Relaxed structures from a DFT study of the asymmetric 12.7° tilt grain boundary about [110], (-6 6 7)/(-7 7 5) in CsCl-type RuAl

They can include metastable forms and reference structures, such as a clean host or a free molecule. Learned potentials proposed many of the starting structures, and made any amorphous part.

A form of the boundary (187 Al and 187 Ru atoms), relaxed in r2SCAN:
374
Lattice="4.2186 0 0.0012 2.1093 23.298 -0.0018 2.1012 5.6979 51.0428" pbc="T T T"
Al 0 0 0
Ru 2.109 13.475 0.094
Al 2.109 3.668 0.305
Ru 4.219 17.127 0.33
Al 4.218 7.327 0.626
Ru 2.11 20.785 0.655
Al 2.11 10.972 0.833
Ru 2.109 1.162 0.953
Al 4.219 14.624 1.018
Ru 4.218 4.829 1.281
Al 2.11 18.283 1.295
Ru 2.109 8.471 1.566
Al 4.219 21.949 1.605
Ru 4.22 12.122 1.75
Al 4.219 2.32 1.901
Ru 2.11 15.781 1.954
Al 2.109 5.984 2.261
Ru 4.219 19.442 2.263
Al 4.219 9.624 2.494
Ru 6.328 23.108 2.558
Al 2.11 13.271 2.669
Ru 2.109 3.484 2.871
Al 4.22 16.937 2.893
Ru 4.218 7.129 3.22
Al 2.11 20.602 3.222
Ru 2.11 10.765 3.42
Al 2.109 0.969 3.506
Ru 4.22 14.43 3.588
Al 4.219 4.642 3.86
Ru 2.11 18.102 3.869
Al 2.11 8.276 4.178
Ru 4.219 21.756 4.168
Al 4.219 11.921 4.325
Ru 4.219 2.137 4.448
Al 2.11 15.586 4.501
Al 4.219 19.265 4.84
Ru 2.109 5.793 4.864
Ru 4.219 9.42 5.096
Al 6.329 22.916 5.112
Ru 2.11 13.073 5.238
Al 2.11 3.289 5.417
Ru 4.219 16.765 5.448
Ru 2.109 20.411 5.793
Al 4.219 6.953 5.86
Ru 2.11 0.774 6.048
Al 2.11 10.561 6.016
Al 4.22 14.237 6.132
Ru 4.219 4.471 6.443
Al 2.11 17.928 6.446
Al 4.219 21.563 6.747
Ru 2.11 8.072 6.81
Ru 4.219 11.721 6.902
Al 4.219 1.936 6.964
Ru 2.11 15.421 7.035
Ru 4.22 19.087 7.427
Al 2.11 5.62 7.537
Al 4.219 9.212 7.717
Ru 6.329 22.689 7.661
Al 2.11 12.889 7.783
Ru 2.11 3.108 7.957
Al 4.22 16.592 7.955
Al 2.111 20.24 8.409
Ru 4.219 6.72 8.541
Ru 2.109 10.373 8.62
Al 4.22 23.828 8.56
Ru 4.219 14.079 8.662
Al 4.219 4.245 9.005
Ru 2.111 17.789 9.046
Ru 4.22 21.353 9.369
Ru 4.22 1.664 9.471
Al 2.109 7.866 9.497
Al 4.219 11.573 9.465
Al 2.11 15.245 9.504
Al 4.221 18.967 10.067
Al 6.329 22.492 10.212
Al 2.111 2.747 10.309
Ru 4.219 9.121 10.34
Ru 2.11 12.726 10.322
Ru 2.108 5.269 10.427
Ru 4.22 16.475 10.443
Al 4.218 6.784 11.197
Al 2.11 10.255 11.247
Al 4.22 13.91 11.151
Ru 6.33 20.063 11.22
Ru 4.22 23.659 11.183
Al 2.11 17.621 11.624
Al 4.22 1.56 11.907
Al 4.219 4.272 11.949
Ru 2.111 15.11 11.963
Al 4.221 21.204 11.971
Ru 4.219 11.484 12.052
Ru 2.109 7.801 12.204
Ru 2.11 2.988 12.73
Al 4.22 16.25 12.774
Al 2.11 12.699 12.882
Ru 6.33 22.485 12.879
Al 4.219 9.077 13.02
Ru 4.22 18.802 13.097
Al 2.109 5.502 13.42
Ru 4.22 13.956 13.665
Ru 4.22 23.808 13.733
Ru 2.11 10.348 13.855
Ru 6.328 20.161 13.956
Ru 4.218 6.704 14.098
Al 2.111 15.237 14.392
Al 4.219 1.85 14.5
Al 4.219 11.62 14.637
Al 4.22 21.507 14.834
Al 2.11 8.021 14.903
Ru 2.109 3.176 15.117
Ru 4.22 16.627 15.063
Ru 2.11 12.933 15.421
Al 2.111 17.964 15.393
Ru 6.329 22.819 15.471
Al 4.219 4.533 15.616
Ru 4.219 9.323 15.688
Ru 4.22 19.271 15.872
Ru 2.109 5.739 16.138
Al 4.219 14.278 16.148
Al 4.219 24.152 16.319
Al 2.11 10.628 16.451
Al 6.329 20.569 16.737
Ru 2.11 15.676 16.787
Ru 4.219 2.217 16.917
Al 4.219 7.068 16.85
Ru 4.22 11.979 17.205
Ru 4.22 21.88 17.398
Al 4.22 17.03 17.484
Ru 2.11 8.377 17.584
Al 2.11 3.539 17.662
Al 2.111 13.357 17.925
Ru 6.329 18.346 17.969
Al 6.329 23.222 18.112
Ru 4.219 4.865 18.185
Al 4.22 9.694 18.301
Ru 4.22 14.691 18.618
Al 4.22 19.64 18.627
Al 2.11 6.152 18.827
Ru 4.22 24.543 18.813
Ru 2.111 11.048 19.03
Al 2.111 16.055 19.285
Ru 6.33 20.958 19.323
Al 4.22 2.591 19.464
Ru 4.22 7.467 19.51
Al 4.22 12.393 19.745
Ru 4.22 17.386 19.936
Al 4.221 22.269 19.988
Ru 2.111 3.912 20.142
Al 2.111 8.781 20.194
Ru 2.111 13.734 20.445
Al 6.329 18.695 20.556
Ru 6.33 23.6 20.677
Al 4.22 5.221 20.768
Ru 4.22 10.111 20.894
Al 4.22 15.082 21.132
Ru 4.221 20.011 21.226
Ru 2.111 6.537 21.434
Al 4.221 24.928 21.354
Al 2.111 11.442 21.593
Ru 6.329 16.411 21.801
Al 6.33 21.33 21.894
Ru 4.221 2.952 22.018
Al 4.221 7.851 22.101
Ru 4.221 12.78 22.289
Al 4.22 17.739 22.474
Ru 4.221 22.651 22.565
Al 2.111 4.273 22.691
Ru 2.111 9.173 22.785
Al 2.112 14.119 22.981
Ru 6.33 19.064 23.123
Al 6.331 23.976 23.237
Ru 4.221 5.592 23.341
Al 4.221 10.497 23.464
Ru 4.221 15.447 23.666
Al 4.222 20.384 23.794
Ru 4.221 25.295 23.91
Al 2.112 6.909 24.01
Ru 2.112 11.827 24.152
Al 6.331 16.787 24.341
Ru 6.331 21.707 24.462
Al 4.221 3.323 24.574
Ru 4.222 8.231 24.681
Al 4.221 13.158 24.837
Ru 4.221 18.114 25.016
Al 4.222 23.025 25.134
Ru 2.112 4.643 25.244
Al 2.112 9.551 25.356
Ru 2.112 14.495 25.521
Al 6.331 19.44 25.687
Ru 6.331 24.347 25.799
Al 4.221 5.965 25.909
Ru 4.222 10.877 26.026
Al 4.222 15.832 26.206
Ru 4.222 20.76 26.362
Al 4.222 25.668 26.469
Ru 2.112 7.284 26.581
Al 2.113 12.204 26.702
Ru 6.331 17.164 26.891
Al 6.331 22.081 27.033
Ru 4.222 3.696 27.132
Al 4.222 8.607 27.249
Ru 4.222 13.543 27.377
Al 4.222 18.493 27.579
Ru 4.222 23.398 27.701
Al 2.112 5.014 27.805
Ru 2.113 9.926 27.92
Al 6.332 14.872 28.062
Ru 6.332 19.818 28.258
Al 6.332 24.718 28.352
Ru 4.222 6.339 28.478
Al 4.223 11.252 28.569
Ru 4.222 16.211 28.753
Al 4.223 21.139 28.941
Ru 4.223 26.039 29.024
Al 2.113 7.66 29.149
Ru 2.114 12.579 29.242
Al 6.332 17.549 29.45
Ru 6.332 22.453 29.609
Al 4.223 4.062 29.689
Ru 4.222 8.979 29.816
Al 4.223 13.908 29.911
Ru 4.223 18.879 30.149
Al 4.223 23.77 30.274
Ru 2.113 5.391 30.366
Al 2.114 10.295 30.487
Ru 6.332 15.257 30.598
Al 6.332 20.21 30.849
Ru 6.333 25.078 30.901
Al 4.223 6.722 31.055
Ru 4.223 11.605 31.107
Al 4.223 16.598 31.298
Ru 4.223 21.523 31.533
Al 4.223 26.4 31.579
Ru 2.113 8.033 31.719
Al 6.332 12.936 31.758
Ru 6.333 17.943 32.013
Ru 4.224 4.447 32.229
Al 6.333 22.839 32.215
Al 4.223 9.35 32.415
Ru 4.223 14.3 32.425
Al 4.224 19.296 32.742
Al 2.114 5.769 32.931
Ru 4.224 24.126 32.858
Ru 2.114 10.645 33.074
Al 6.332 15.634 33.118
Al 6.334 25.452 33.381
Ru 6.333 20.614 33.459
Ru 4.224 7.11 33.645
Al 4.223 11.961 33.559
Ru 4.223 17.012 33.837
Ru 4.225 26.774 34.126
Al 4.224 21.923 34.193
Al 2.114 8.421 34.306
Ru 6.333 13.315 34.256
Al 6.333 18.363 34.591
Al 4.224 4.839 34.724
Al 4.224 14.712 34.895
Ru 6.334 23.251 34.904
Ru 4.223 9.72 35.171
Ru 4.224 19.667 35.355
Al 4.225 24.457 35.427
Ru 2.114 6.172 35.572
Al 2.113 11.027 35.649
Ru 6.333 16.057 35.621
Ru 6.334 25.815 35.926
Ru 4.223 12.364 35.98
Al 6.334 20.97 36.14
Al 4.223 7.484 36.208
Al 4.224 17.371 36.406
Al 4.224 27.14 36.543
Al 6.332 13.754 36.651
Ru 4.225 22.287 36.945
Ru 2.115 8.83 37.087
Ru 6.334 18.643 37.188
Ru 4.223 5.183 37.309
Ru 4.223 15.035 37.377
Al 6.334 23.489 37.623
Ru 4.223 10.188 37.945
Al 4.224 19.913 38.023
Ru 2.113 6.506 38.164
Al 6.333 16.292 38.161
Al 4.223 12.741 38.269
Ru 6.333 26.003 38.313
Ru 6.334 21.189 38.839
Ru 4.224 17.507 38.991
Al 4.222 7.786 39.072
Ru 6.333 13.881 39.08
Al 4.224 24.719 39.094
Al 4.224 27.431 39.136
Al 6.333 11.37 39.419
Ru 2.113 8.928 39.823
Al 6.334 18.736 39.795
Al 4.225 22.206 39.846
Ru 4.223 5.332 39.86
Al 4.223 15.08 39.892
Ru 4.223 12.515 40.599
Ru 6.335 23.722 40.616
Ru 6.333 16.265 40.72
Ru 4.224 19.87 40.702
Al 6.333 26.244 40.734
Al 2.114 6.498 40.831
Al 4.222 10.024 40.976
Al 6.333 13.746 41.538
Al 6.334 21.125 41.545
Al 4.224 17.418 41.578
Ru 4.223 27.327 41.572
Ru 4.223 7.638 41.673
Ru 6.332 11.202 41.997
Al 4.224 24.745 42.038
Ru 4.224 14.912 42.38
Ru 6.334 18.617 42.423
Al 4.223 5.163 42.483
Ru 4.225 22.27 42.502
Al 6.333 8.751 42.634
Al 4.223 12.399 43.088
Ru 6.333 25.883 43.086
Al 6.334 16.102 43.259
Al 4.224 19.779 43.325
Ru 2.114 6.302 43.382
Al 6.334 23.371 43.506
Ru 4.224 9.903 43.616
Ru 6.333 13.569 44.008
Ru 4.224 17.27 44.14
Al 4.224 27.055 44.079
Ru 6.334 20.918 44.233
Al 4.224 7.428 44.296
Al 6.333 11.062 44.597
Ru 4.224 24.519 44.6
Al 4.223 14.754 44.91
Al 6.334 18.43 45.027
Ru 6.333 28.217 44.995
Ru 6.334 8.58 45.25
Al 4.224 22.037 45.183
Ru 4.224 12.225 45.595
Al 6.333 25.702 45.625
Ru 6.333 15.918 45.804
Al 2.115 6.074 45.931
Ru 4.224 19.571 45.947
Al 4.224 9.726 46.203
Ru 6.334 23.198 46.179
Al 6.333 13.404 46.541
Ru 4.224 26.854 46.595
Al 4.224 17.07 46.717
Ru 4.224 7.234 46.875
Al 6.334 20.714 46.865
Ru 6.333 10.889 47.173
Al 4.224 24.348 47.183
Ru 4.224 14.56 47.455
Al 6.334 28.022 47.537
Ru 6.333 18.226 47.623
Al 6.333 8.389 47.821
Ru 4.225 21.861 47.823
Al 4.224 12.054 48.15
Ru 6.334 25.506 48.172
Al 6.333 15.719 48.373
Ru 2.115 5.883 48.485
Al 4.224 19.367 48.548
Ru 4.224 9.548 48.779
Al 6.334 23.006 48.782
Ru 6.333 13.209 49.089
Al 4.225 26.671 49.142
Ru 4.224 16.869 49.293
Al 4.224 7.041 49.438
Ru 6.334 20.519 49.477
Al 6.333 10.708 49.748
Ru 4.225 24.162 49.762
Al 4.224 14.366 50.025
Ru 6.334 27.829 50.09
Al 6.333 18.018 50.21
Ru 6.334 8.206 50.387
Al 4.225 21.664 50.417
Ru 4.224 11.864 50.713
Al 6.334 25.322 50.738
Ru 6.334 15.516 50.949
